Relaxed structures from a DFT study of interstitial H at the intrinsic stacking fault on (111) in Ge (Fd-3m)

They can include metastable forms, forms that only their symmetry keeps from distorting, and reference structures, such as a clean host or a free molecule. Many lattices were held, and may come from another functional. Learned potentials proposed many of the starting structures, and made any amorphous part.

A periodic cell with the fault and a point defect at one site (192 Ge and 1 H atoms, charge +1), relaxed in r2SCAN:
193
Lattice="12.0491 -6.9566 0 0 13.9131 0 0 0 26.2725" pbc="T T T"
Ge 10.037 -3.481 2.439
Ge 4.012 0 2.438
Ge 8.029 -0.001 2.438
Ge 12.045 -0.004 2.434
Ge 2.004 3.477 2.438
Ge 6.019 3.477 2.44
Ge 10.036 3.477 2.435
Ge 4.012 6.957 2.438
Ge 8.027 6.956 2.435
Ge 12.045 6.956 2.438
Ge 2.003 10.436 2.439
Ge 6.017 10.436 2.434
Ge 12.044 2.314 3.246
Ge 10.036 5.796 3.25
Ge 8.025 9.276 3.247
Ge 12.047 -4.639 3.256
Ge 2.005 -1.158 3.256
Ge 6.02 -1.159 3.253
Ge 10.037 -1.162 3.253
Ge 4.01 2.317 3.259
Ge 8.029 2.318 3.253
Ge 2.005 5.796 3.253
Ge 6.02 5.797 3.253
Ge 4.011 9.276 3.253
Ge 12.043 -4.638 5.716
Ge 6.021 -1.16 5.712
Ge 10.036 -1.163 5.712
Ge 4.009 2.315 5.721
Ge 8.028 2.317 5.711
Ge 12.043 2.307 5.702
Ge 2.005 5.796 5.712
Ge 6.02 5.796 5.712
Ge 10.033 5.794 5.707
Ge 4.01 9.274 5.712
Ge 8.018 9.277 5.702
Ge 2.004 12.75 5.716
Ge 8.028 -2.321 6.528
Ge 12.046 -2.319 6.529
Ge 1.998 1.154 6.542
Ge 6.022 1.158 6.528
Ge 10.036 1.155 6.527
Ge 4.013 4.637 6.528
Ge 8.028 4.636 6.528
Ge 12.042 4.625 6.509
Ge 2.003 8.114 6.528
Ge 6.017 8.115 6.527
Ge 10.026 8.118 6.509
Ge 4.014 11.593 6.529
Ge 8.025 -2.322 8.985
Ge 12.044 -2.316 8.986
Ge 10.034 1.149 8.983
Ge 2.006 1.158 9.011
Ge 6.026 1.162 8.984
Ge 4.02 4.638 8.984
Ge 8.027 4.635 8.985
Ge 12.038 4.602 8.961
Ge 2.002 8.111 8.985
Ge 6.011 8.115 8.983
Ge 10.005 8.124 8.961
Ge 4.016 11.588 8.986
Ge 12.011 6.934 9.727
Ge 10.037 -3.478 9.802
Ge 4.023 -0.004 9.804
Ge 8.029 -0.006 9.811
Ge 12.044 0 9.814
Ge 2.009 3.485 9.804
Ge 6.023 3.477 9.813
Ge 10.029 3.464 9.806
Ge 4.009 6.956 9.811
Ge 8.015 6.954 9.806
Ge 2.007 10.431 9.802
Ge 6.022 10.431 9.814
Ge 11.693 6.75 12.16
Ge 6.026 -3.474 12.289
Ge 10.042 -3.468 12.275
Ge 4.113 -0.029 12.275
Ge 8.055 -0.016 12.285
Ge 10.008 3.435 12.282
Ge 6.029 3.48 12.289
Ge 2.032 3.575 12.275
Ge 7.978 6.948 12.282
Ge 0.005 6.954 12.289
Ge 4.014 6.983 12.286
Ge 2.019 10.429 12.275
H 0.997 0.578 12.728
Ge 8.032 -2.323 13.127
Ge 12.04 -2.315 13.142
Ge 10.044 1.132 13.131
Ge 6.079 1.167 13.133
Ge 12.026 4.539 13.14
Ge 8.029 4.635 13.127
Ge 4.051 4.68 13.133
Ge 2.005 8.116 13.127
Ge 6.003 8.131 13.131
Ge 9.944 8.144 13.14
Ge 4.016 11.584 13.142
Ge 2.366 1.365 13.256
Ge 10.036 -5.794 15.611
Ge 4.021 -2.319 15.615
Ge 8.036 -2.316 15.602
Ge 6.044 1.162 15.61
Ge 10.049 1.16 15.605
Ge 0.003 4.64 15.615
Ge 8.035 4.638 15.603
Ge 4.029 4.652 15.61
Ge 2.014 8.116 15.602
Ge 6.03 8.122 15.605
Ge 0.001 11.588 15.612
Ge 2.051 1.183 15.691
Ge 6.033 -3.475 16.432
Ge 10.042 -3.473 16.43
Ge 0.005 0.002 16.404
Ge 8.047 0 16.433
Ge 6.031 3.481 16.431
Ge 10.039 3.478 16.431
Ge 0.008 6.961 16.432
Ge 4.025 6.968 16.433
Ge 8.033 6.954 16.431
Ge 2.014 10.432 16.43
Ge 4.055 -0.008 16.457
Ge 2.021 3.514 16.458
Ge 6.027 -3.477 18.888
Ge 10.041 -3.478 18.887
Ge 0.009 0.005 18.873
Ge 4.031 -0.003 18.908
Ge 8.038 0.001 18.889
Ge 2.013 3.492 18.909
Ge 6.027 3.48 18.887
Ge 10.042 3.479 18.887
Ge 0.003 6.958 18.888
Ge 4.019 6.961 18.889
Ge 8.034 6.957 18.887
Ge 2.009 10.434 18.887
Ge 8.035 -4.638 19.704
Ge 2.012 -1.159 19.7
Ge 6.038 -1.162 19.715
Ge 10.045 -1.159 19.704
Ge 0.002 2.322 19.7
Ge 4.022 2.322 19.708
Ge 8.035 2.32 19.704
Ge 2.012 5.81 19.715
Ge 6.027 5.799 19.704
Ge 10.047 5.801 19.694
Ge 0.001 9.277 19.704
Ge 4.019 9.278 19.704
Ge 8.032 -4.638 22.163
Ge 2.006 -1.158 22.16
Ge 6.028 -1.16 22.17
Ge 10.041 -1.16 22.163
Ge -0.001 2.318 22.16
Ge 4.017 2.32 22.166
Ge 8.032 2.32 22.162
Ge 2.009 5.802 22.17
Ge 6.024 5.798 22.162
Ge 10.043 5.8 22.156
Ge -0.001 9.276 22.163
Ge 4.015 9.278 22.163
Ge 10.041 -5.797 22.977
Ge 4.015 -2.316 22.977
Ge 8.036 -2.32 22.982
Ge 2.008 1.16 22.977
Ge 6.026 1.161 22.981
Ge 10.04 1.16 22.977
Ge 0 4.637 22.977
Ge 4.017 4.639 22.981
Ge 8.034 4.64 22.974
Ge 2.008 8.121 22.982
Ge 6.024 8.117 22.977
Ge -0.001 11.596 22.977
Ge 4.012 -2.317 25.435
Ge 8.032 -2.32 25.439
Ge 12.047 -2.321 25.435
Ge 2.005 1.16 25.436
Ge 6.022 1.16 25.438
Ge 10.038 1.159 25.435
Ge 4.014 4.638 25.438
Ge 8.03 4.638 25.434
Ge 12.046 4.639 25.436
Ge 2.005 8.118 25.439
Ge 6.021 8.116 25.436
Ge 10.038 8.115 25.436
Ge 6.02 -3.477 26.249
Ge 12.046 -0.002 26.249
Ge 10.038 3.478 26.25
Ge 8.03 6.957 26.25
Ge 12.047 -6.956 26.252
Ge 10.04 -3.48 26.253
Ge 4.013 0.001 26.252
Ge 8.031 0 26.253
Ge 2.006 3.478 26.252
Ge 6.022 3.479 26.253
Ge 4.013 6.958 26.253
Ge 2.005 10.437 26.253

A periodic cell with the fault and a point defect at one site (192 Ge and 1 H atoms, charge +1), relaxed in r2SCAN:
193
Lattice="12.0491 -6.9566 0 0 13.9131 0 0 0 26.2725" pbc="T T T"
Ge 6.019 -3.475 2.428
Ge 10.04 -3.476 2.431
Ge 0.001 0 2.433
Ge 4.019 0 2.431
Ge 8.033 0 2.435
Ge 2.011 3.48 2.431
Ge 6.031 3.482 2.429
Ge 10.04 3.476 2.431
Ge 0.001 6.949 2.428
Ge 4.017 6.957 2.435
Ge 8.031 6.957 2.431
Ge 2.009 10.432 2.431
Ge 8.027 -4.634 3.235
Ge 2.011 -1.16 3.243
Ge 0.001 2.321 3.243
Ge 4.024 2.323 3.236
Ge 10.04 5.796 3.242
Ge 0.001 9.268 3.234
Ge 6.026 -1.158 3.251
Ge 10.041 -1.159 3.251
Ge 8.034 2.318 3.252
Ge 2.01 5.797 3.251
Ge 6.025 5.798 3.252
Ge 4.017 9.275 3.251
Ge 8.012 -4.627 5.688
Ge 2.015 -1.165 5.7
Ge 6.026 -1.159 5.711
Ge 10.038 -1.16 5.711
Ge 0 2.327 5.7
Ge 4.035 2.329 5.69
Ge 8.033 2.316 5.711
Ge 2.01 5.797 5.711
Ge 6.023 5.798 5.711
Ge 10.033 5.792 5.699
Ge 0 9.251 5.688
Ge 4.016 9.272 5.71
Ge 10.023 -5.787 6.478
Ge 4.021 -2.322 6.526
Ge 8.033 -2.318 6.53
Ge 2.025 1.168 6.481
Ge 6.026 1.158 6.531
Ge 10.04 1.158 6.531
Ge 0 4.642 6.526
Ge 4.017 4.639 6.531
Ge 8.029 4.635 6.526
Ge 2.01 8.114 6.53
Ge 6.023 8.115 6.531
Ge 0 11.573 6.477
Ge 2.075 1.198 8.938
Ge 12.047 4.555 8.933
Ge 9.969 8.155 8.933
Ge 8.027 -2.318 8.989
Ge 12.048 -2.312 8.982
Ge 6.026 1.16 8.989
Ge 10.039 1.153 8.99
Ge 4.019 4.638 8.99
Ge 8.024 4.632 8.982
Ge 2.006 8.11 8.989
Ge 6.019 8.116 8.99
Ge 4.022 11.588 8.982
Ge 12.047 6.954 9.387
Ge 10.044 -3.463 9.818
Ge 4.028 -0.014 9.818
Ge 8.031 -0.001 9.817
Ge 12.048 0.002 9.821
Ge 2.003 3.494 9.818
Ge 6.021 3.476 9.821
Ge 10.024 3.473 9.818
Ge 8.02 6.944 9.818
Ge 4.015 6.955 9.817
Ge 2.023 10.429 9.818
Ge 6.026 10.432 9.82
H 12.02 6.933 11.056
Ge 6.026 -3.481 12.295
Ge 10.044 -3.462 12.295
Ge 4.028 -0.013 12.295
Ge 8.031 0 12.292
Ge 12.047 0.003 12.296
Ge 2.003 3.495 12.295
Ge 6.021 3.477 12.296
Ge 10.024 3.473 12.295
Ge 8.02 6.945 12.295
Ge 4.015 6.956 12.292
Ge 2.023 10.429 12.295
Ge 12.047 6.955 12.718
Ge 8.028 -2.316 13.127
Ge 12.047 -2.312 13.137
Ge 6.026 1.159 13.127
Ge 10.036 1.154 13.127
Ge 4.017 4.64 13.127
Ge 8.024 4.633 13.137
Ge 2.007 8.111 13.127
Ge 6.018 8.115 13.127
Ge 4.021 11.589 13.136
Ge 2.075 1.198 13.176
Ge 12.047 4.555 13.181
Ge 9.969 8.156 13.18
Ge 4.015 -2.319 15.612
Ge 8.029 -2.317 15.604
Ge 12.047 -2.318 15.612
Ge 6.025 1.161 15.604
Ge 10.038 1.157 15.604
Ge 4.017 4.64 15.604
Ge 8.031 4.638 15.613
Ge 2.007 8.113 15.604
Ge 6.02 8.117 15.604
Ge 10.022 -5.786 15.655
Ge 2.023 1.169 15.652
Ge 12.048 4.617 15.655
Ge 6.025 -3.478 16.429
Ge 10.037 -3.462 16.444
Ge -0.001 0 16.439
Ge 4.029 -0.004 16.443
Ge 8.031 0.001 16.427
Ge 12.048 0.002 16.429
Ge 2.011 3.493 16.443
Ge 6.023 3.478 16.429
Ge 10.029 3.468 16.445
Ge 4.016 6.957 16.427
Ge 8.017 6.953 16.445
Ge 2.019 10.425 16.445
Ge 12.048 -6.956 18.895
Ge 6.023 -3.478 18.886
Ge 10.038 -3.472 18.897
Ge 4.019 0 18.896
Ge 8.03 0.001 18.884
Ge 12.047 0.001 18.886
Ge 2.008 3.484 18.896
Ge 6.022 3.479 18.886
Ge 10.035 3.475 18.898
Ge 4.014 6.957 18.884
Ge 8.026 6.956 18.897
Ge 2.01 10.431 18.897
Ge 8.03 -4.636 19.705
Ge 12.048 -4.634 19.704
Ge 2.01 -1.16 19.704
Ge 6.027 -1.16 19.705
Ge 10.039 -1.153 19.706
Ge 4.017 2.321 19.705
Ge 8.027 2.317 19.706
Ge 2.007 5.803 19.706
Ge 6.019 5.796 19.706
Ge 10.037 5.797 19.704
Ge -0.001 9.275 19.705
Ge 4.019 9.273 19.706
Ge 8.031 -4.636 22.163
Ge 2.007 -1.158 22.162
Ge 6.025 -1.159 22.162
Ge 10.04 -1.156 22.163
Ge -0.001 2.32 22.161
Ge 4.016 2.32 22.163
Ge 8.03 2.319 22.163
Ge 2.008 5.8 22.163
Ge 6.022 5.797 22.163
Ge 10.04 5.798 22.162
Ge -0.001 9.276 22.163
Ge 4.017 9.275 22.162
Ge 10.04 -5.796 22.976
Ge 4.017 -2.318 22.973
Ge 8.033 -2.317 22.977
Ge 2.008 1.161 22.976
Ge 6.024 1.16 22.978
Ge 10.04 1.162 22.977
Ge 0 4.64 22.974
Ge 4.015 4.639 22.978
Ge 8.032 4.639 22.974
Ge 2.009 8.118 22.977
Ge 6.025 8.116 22.977
Ge 0 11.595 22.976
Ge 10.041 -5.796 25.434
Ge 4.015 -2.317 25.429
Ge 8.033 -2.317 25.434
Ge 2.009 1.16 25.434
Ge 6.025 1.16 25.435
Ge 10.041 1.159 25.434
Ge 0 4.637 25.43
Ge 4.017 4.639 25.435
Ge 8.034 4.639 25.43
Ge 2.009 8.116 25.434
Ge 6.024 8.117 25.434
Ge 0 11.594 25.433
Ge 6.023 -3.476 26.244
Ge 10.041 -3.477 26.247
Ge 0.001 0.001 26.248
Ge 4.018 0.001 26.247
Ge 2.009 3.48 26.247
Ge 6.028 3.481 26.245
Ge 10.041 3.479 26.246
Ge 0.001 6.954 26.244
Ge 4.017 6.958 26.25
Ge 8.033 6.957 26.246
Ge 2.009 10.435 26.246
Ge 8.033 0.001 26.25

A periodic cell with the fault and a point defect at one site (192 Ge and 1 H atoms, charge +1), relaxed in r2SCAN:
193
Lattice="12.0491 -6.9566 0 0 13.9131 0 0 0 26.2725" pbc="T T T"
Ge 12.047 -6.955 2.437
Ge 6.023 -3.473 2.439
Ge 10.037 -3.475 2.435
Ge 4.014 0.003 2.438
Ge 8.025 0.006 2.432
Ge 12.046 0.004 2.436
Ge 2.007 3.481 2.438
Ge 6.023 3.481 2.437
Ge 10.038 3.48 2.438
Ge 4.015 6.961 2.439
Ge 8.033 6.961 2.435
Ge 2.007 10.434 2.436
Ge 2.007 -1.159 3.249
Ge 10.033 -1.152 3.244
Ge 6.027 5.802 3.25
Ge 8.032 -4.634 3.255
Ge 12.047 -4.634 3.252
Ge 6.022 -1.154 3.259
Ge 4.016 2.322 3.257
Ge 8.03 2.322 3.258
Ge 12.048 2.322 3.256
Ge 2.006 5.802 3.254
Ge 10.04 5.799 3.256
Ge 4.017 9.28 3.258
Ge 8.026 -4.631 5.714
Ge 12.041 -4.634 5.71
Ge 6.017 -1.151 5.719
Ge 10.026 -1.149 5.699
Ge 4.01 2.324 5.715
Ge 8.024 2.323 5.718
Ge 12.042 2.323 5.714
Ge 2.002 5.804 5.712
Ge 6.026 5.805 5.705
Ge 10.035 5.8 5.715
Ge 4.013 9.281 5.717
Ge 2.004 12.75 5.704
Ge 10.034 -5.794 6.531
Ge 4.012 -2.313 6.54
Ge 8.026 -2.312 6.534
Ge 12.031 -2.307 6.511
Ge 2.001 1.153 6.519
Ge 6.016 1.167 6.547
Ge 10.034 1.165 6.535
Ge 8.027 4.641 6.54
Ge 12.045 4.642 6.533
Ge 4.019 4.65 6.521
Ge 2.004 8.123 6.533
Ge 6.021 8.12 6.535
Ge 3.996 -2.295 8.997
Ge 8.01 -2.313 8.99
Ge 11.977 -2.278 8.962
Ge 1.991 1.174 8.968
Ge 6.011 1.167 9.007
Ge 10.026 1.178 8.992
Ge 3.996 4.649 8.97
Ge 8.001 4.644 8.997
Ge 12.037 4.643 8.989
Ge 1.999 8.121 8.988
Ge 6.015 8.127 8.991
Ge 10.03 8.118 8.985
Ge 1.937 3.519 9.712
Ge 12.042 -6.952 9.814
Ge 10.01 -3.481 9.818
Ge 3.996 0.025 9.845
Ge 8.025 0.004 9.819
Ge 12.033 0.024 9.822
Ge 5.99 3.48 9.847
Ge 10.023 3.494 9.818
Ge 4.008 6.96 9.815
Ge 8.022 6.96 9.819
Ge 1.998 10.439 9.817
Ge 6.004 10.444 9.818
H 3.778 2.461 11.363
Ge 2.492 3.192 12.059
Ge 10.089 -3.474 12.284
Ge 4.017 -0.059 12.316
Ge 8.028 -0.004 12.289
Ge 6.073 3.504 12.317
Ge 10.078 3.452 12.287
Ge 0.012 6.908 12.289
Ge 8.043 6.94 12.289
Ge 12.021 6.938 12.286
Ge 4.013 6.984 12.287
Ge 2.024 10.432 12.288
Ge 6.063 10.403 12.286
Ge 10.031 -5.787 13.12
Ge 8.059 -2.318 13.125
Ge 10.046 1.136 13.128
Ge 6.011 1.169 13.126
Ge 0.113 4.573 13.072
Ge 8.093 4.627 13.133
Ge 1.994 8.123 13.121
Ge 6.043 8.1 13.129
Ge 4.06 11.547 13.131
Ge 0.019 11.583 13.126
Ge 1.992 1.064 13.163
Ge 4.089 4.698 13.163
Ge 12.04 -2.312 15.542
Ge 8.04 -2.321 15.593
Ge 2 1.157 15.619
Ge 6.025 1.158 15.595
Ge 10.044 1.153 15.595
Ge 4.014 4.645 15.619
Ge 8.046 4.636 15.6
Ge 2.01 8.117 15.594
Ge 6.029 8.11 15.6
Ge 10.041 8.112 15.593
Ge 0.007 11.59 15.598
Ge 4.026 11.583 15.599
Ge 10.049 -3.486 16.417
Ge 4.02 -0.008 16.425
Ge 8.034 -0.005 16.424
Ge 1.991 3.486 16.423
Ge 6.031 3.476 16.425
Ge 10.05 3.471 16.43
Ge 0.007 6.949 16.421
Ge 12.046 6.949 16.435
Ge 4.017 6.96 16.436
Ge 8.037 6.951 16.43
Ge 2.014 10.431 16.429
Ge 6.034 10.427 16.43
Ge 6.034 -3.484 18.883
Ge 10.048 -3.481 18.873
Ge 4.019 -0.005 18.879
Ge 8.035 -0.004 18.879
Ge 2.01 3.475 18.878
Ge 6.029 3.477 18.879
Ge 10.048 3.47 18.883
Ge 0.006 6.951 18.876
Ge 4.017 6.959 18.889
Ge 8.036 6.952 18.883
Ge 12.046 6.952 18.887
Ge 2.013 10.433 18.883
Ge 8.042 -4.643 19.702
Ge 2.01 -1.161 19.701
Ge 6.029 -1.165 19.7
Ge 10.045 -1.163 19.696
Ge 0.004 2.316 19.702
Ge 4.021 2.315 19.696
Ge 8.037 2.315 19.699
Ge 2.012 5.792 19.704
Ge 6.026 5.795 19.702
Ge 10.042 5.789 19.705
Ge 0.007 9.27 19.703
Ge 4.022 9.276 19.706
Ge 8.037 -4.64 22.159
Ge 2.01 -1.161 22.16
Ge 6.026 -1.162 22.158
Ge 10.043 -1.162 22.155
Ge 0.002 2.316 22.159
Ge 4.018 2.317 22.155
Ge 8.035 2.316 22.157
Ge 2.01 5.795 22.161
Ge 6.026 5.796 22.16
Ge 10.041 5.792 22.162
Ge 0.004 9.271 22.16
Ge 4.019 9.275 22.163
Ge 10.045 -5.8 22.977
Ge 4.019 -2.319 22.979
Ge 8.036 -2.321 22.975
Ge 2.012 1.159 22.977
Ge 6.026 1.158 22.973
Ge 10.043 1.157 22.975
Ge 0.002 4.636 22.977
Ge 4.019 4.635 22.977
Ge 8.034 4.635 22.977
Ge 2.012 8.114 22.979
Ge 6.029 8.115 22.978
Ge 0.003 11.592 22.977
Ge 10.042 -5.797 25.433
Ge 4.017 -2.318 25.437
Ge 8.033 -2.318 25.433
Ge 2.009 1.16 25.435
Ge 6.023 1.16 25.431
Ge 10.041 1.159 25.433
Ge 0 4.638 25.435
Ge 4.017 4.638 25.436
Ge 8.032 4.638 25.435
Ge 2.01 8.115 25.436
Ge 6.026 8.117 25.436
Ge 0.001 11.593 25.436
Ge 10.042 -3.477 26.25
Ge 8.031 0.002 26.247
Ge 8.036 6.958 26.25
Ge 6.026 -3.476 26.253
Ge 0.002 0.001 26.251
Ge 4.018 0.002 26.252
Ge 2.01 3.48 26.252
Ge 6.026 3.478 26.251
Ge 10.042 3.478 26.252
Ge 0.001 6.958 26.251
Ge 4.019 6.958 26.253
Ge 2.01 10.435 26.251

A periodic cell with the fault and a point defect at one site (192 Ge and 1 H atoms, charge +1), relaxed in r2SCAN:
193
Lattice="12.0491 -6.9566 0 0 13.9131 0 0 0 26.2725" pbc="T T T"
Ge 10.02 -3.467 2.408
Ge 4.024 -0.005 2.419
Ge 8.034 0.001 2.431
Ge 12.046 0.001 2.432
Ge 2.008 3.487 2.419
Ge 6.043 3.489 2.41
Ge 10.041 3.475 2.431
Ge 4.018 6.957 2.432
Ge 8.03 6.958 2.432
Ge 12.04 6.951 2.418
Ge 2.008 10.411 2.408
Ge 6.024 10.432 2.432
Ge 12.031 -4.628 3.197
Ge 6.028 -1.162 3.247
Ge 4.033 2.328 3.2
Ge 2.008 5.802 3.248
Ge 10.037 5.794 3.247
Ge 2.008 12.733 3.196
Ge 8.032 -4.639 3.252
Ge 10.041 -1.158 3.252
Ge 8.034 2.318 3.252
Ge 6.024 5.798 3.252
Ge -0.001 9.275 3.252
Ge 4.017 9.275 3.252
Ge 8.03 -4.637 5.714
Ge 11.98 -4.597 5.652
Ge 6.033 -1.165 5.706
Ge 10.038 -1.158 5.713
Ge 8.036 2.32 5.713
Ge 4.085 2.358 5.658
Ge 2.008 5.808 5.706
Ge 6.027 5.799 5.713
Ge 10.032 5.792 5.705
Ge -0.001 9.273 5.714
Ge 4.016 9.272 5.713
Ge 2.008 12.674 5.651
Ge 2.009 1.16 6.106
Ge 4.033 -2.321 6.536
Ge 8.038 -2.321 6.54
Ge 6.036 1.146 6.537
Ge 10.041 1.16 6.536
Ge 8.029 4.635 6.54
Ge 12.034 4.637 6.536
Ge 0.006 4.653 6.536
Ge 4.011 4.655 6.537
Ge 2.008 8.122 6.54
Ge 6.025 8.116 6.537
Ge 10.032 8.103 6.537
H 1.97 1.128 7.767
Ge 10.031 -5.784 8.997
Ge 8.028 -2.316 8.996
Ge 12.03 -2.317 8.995
Ge 6.035 1.173 8.996
Ge 10.041 1.159 8.993
Ge 4.034 4.64 8.996
Ge 8.037 4.641 8.996
Ge 2.008 8.11 8.996
Ge 6.025 8.116 8.994
Ge 0.006 11.579 8.996
Ge 4.009 11.578 8.995
Ge 2.007 1.159 9.426
Ge 10.032 -3.474 9.833
Ge 8.037 0.001 9.823
Ge 12.048 0.003 9.823
Ge 6.034 3.484 9.833
Ge 10.04 3.476 9.823
Ge 4.019 6.96 9.823
Ge 8.03 6.957 9.824
Ge 2.008 10.425 9.833
Ge 6.026 10.432 9.823
Ge 4.087 -0.04 9.88
Ge 2.008 3.559 9.878
Ge 11.98 6.916 9.885
Ge 6.027 -3.48 12.301
Ge 10.041 -3.478 12.309
Ge 8.035 -0.001 12.301
Ge 6.026 3.479 12.309
Ge 10.039 3.476 12.301
Ge 0 6.959 12.301
Ge 4.017 6.959 12.301
Ge 8.03 6.956 12.301
Ge 2.009 10.434 12.309
Ge 4.035 -0.01 12.352
Ge 2.009 3.499 12.35
Ge 12.029 6.945 12.356
Ge 8.031 -2.319 13.129
Ge 12.037 -2.309 13.146
Ge 2.007 1.158 13.138
Ge 6.039 1.164 13.146
Ge 10.04 1.158 13.127
Ge 4.028 4.647 13.145
Ge 8.034 4.638 13.129
Ge 12.045 4.62 13.147
Ge 2.007 8.113 13.129
Ge 6.024 8.115 13.127
Ge 10.024 8.121 13.147
Ge 4.019 11.578 13.146
Ge 10.035 -5.794 15.619
Ge 8.032 -2.318 15.606
Ge 12.045 -2.316 15.618
Ge 2.008 1.159 15.614
Ge 6.03 1.162 15.618
Ge 10.041 1.159 15.603
Ge 4.021 4.64 15.618
Ge 8.035 4.638 15.606
Ge 2.009 8.114 15.606
Ge 6.025 8.116 15.603
Ge 0 11.588 15.619
Ge 4.017 11.588 15.618
Ge 6.028 -3.481 16.429
Ge 10.038 -3.475 16.433
Ge 4.02 -0.001 16.427
Ge 8.037 -0.001 16.429
Ge 2.009 3.481 16.427
Ge 6.03 3.481 16.432
Ge 10.039 3.475 16.429
Ge 0 6.961 16.429
Ge 4.019 6.96 16.428
Ge 8.03 6.956 16.429
Ge 12.048 6.955 16.427
Ge 2.009 10.43 16.433
Ge 10.039 -3.478 18.887
Ge 0 -0.001 18.882
Ge 4.016 -0.001 18.882
Ge 8.034 -0.001 18.884
Ge 2.008 3.478 18.883
Ge 6.025 3.478 18.887
Ge 10.039 3.476 18.884
Ge -0.001 6.957 18.883
Ge 4.016 6.957 18.883
Ge 8.031 6.955 18.884
Ge 2.008 10.433 18.887
Ge 6.025 10.433 18.883
Ge 2.008 -1.16 19.697
Ge 6.025 -1.16 19.694
Ge 10.042 -1.159 19.699
Ge 0 2.318 19.697
Ge 4.016 2.318 19.697
Ge 8.033 2.317 19.699
Ge 2.008 5.797 19.694
Ge 6.024 5.798 19.699
Ge 10.041 5.796 19.694
Ge -0.001 9.275 19.699
Ge 4.018 9.275 19.699
Ge 8.033 9.274 19.699
Ge 6.023 -1.16 22.15
Ge 10.04 -1.159 22.156
Ge -0.001 2.318 22.155
Ge 4.016 2.318 22.155
Ge 8.033 2.318 22.156
Ge 2.008 5.795 22.151
Ge 6.025 5.797 22.156
Ge 10.042 5.797 22.15
Ge -0.001 9.273 22.156
Ge 4.017 9.273 22.156
Ge 8.031 9.275 22.155
Ge 2.008 12.752 22.155
Ge 4.017 -2.32 22.967
Ge 8.03 -2.318 22.965
Ge 2.008 1.159 22.968
Ge 6.025 1.159 22.967
Ge 10.041 1.159 22.972
Ge 0 4.638 22.968
Ge 4.017 4.638 22.967
Ge 8.035 4.638 22.966
Ge 2.008 8.112 22.966
Ge 6.025 8.115 22.972
Ge 10.04 8.115 22.967
Ge -0.001 11.593 22.967
Ge 8.026 -2.316 25.421
Ge 12.047 -2.317 25.425
Ge 2.008 1.159 25.426
Ge 6.027 1.159 25.424
Ge 10.04 1.159 25.429
Ge 4.018 4.64 25.424
Ge 8.038 4.641 25.422
Ge 12.047 4.634 25.424
Ge 2.008 8.108 25.421
Ge 6.024 8.115 25.429
Ge 10.037 8.116 25.424
Ge 4.017 11.591 25.424
Ge 6.024 -3.479 26.245
Ge 10.034 -3.475 26.228
Ge 4.019 -0.001 26.235
Ge 8.033 0 26.245
Ge 2.009 3.481 26.235
Ge 6.031 3.482 26.229
Ge 10.041 3.477 26.245
Ge -0.001 6.957 26.245
Ge 4.017 6.957 26.245
Ge 8.032 6.957 26.245
Ge 12.047 6.955 26.234
Ge 2.008 10.427 26.227
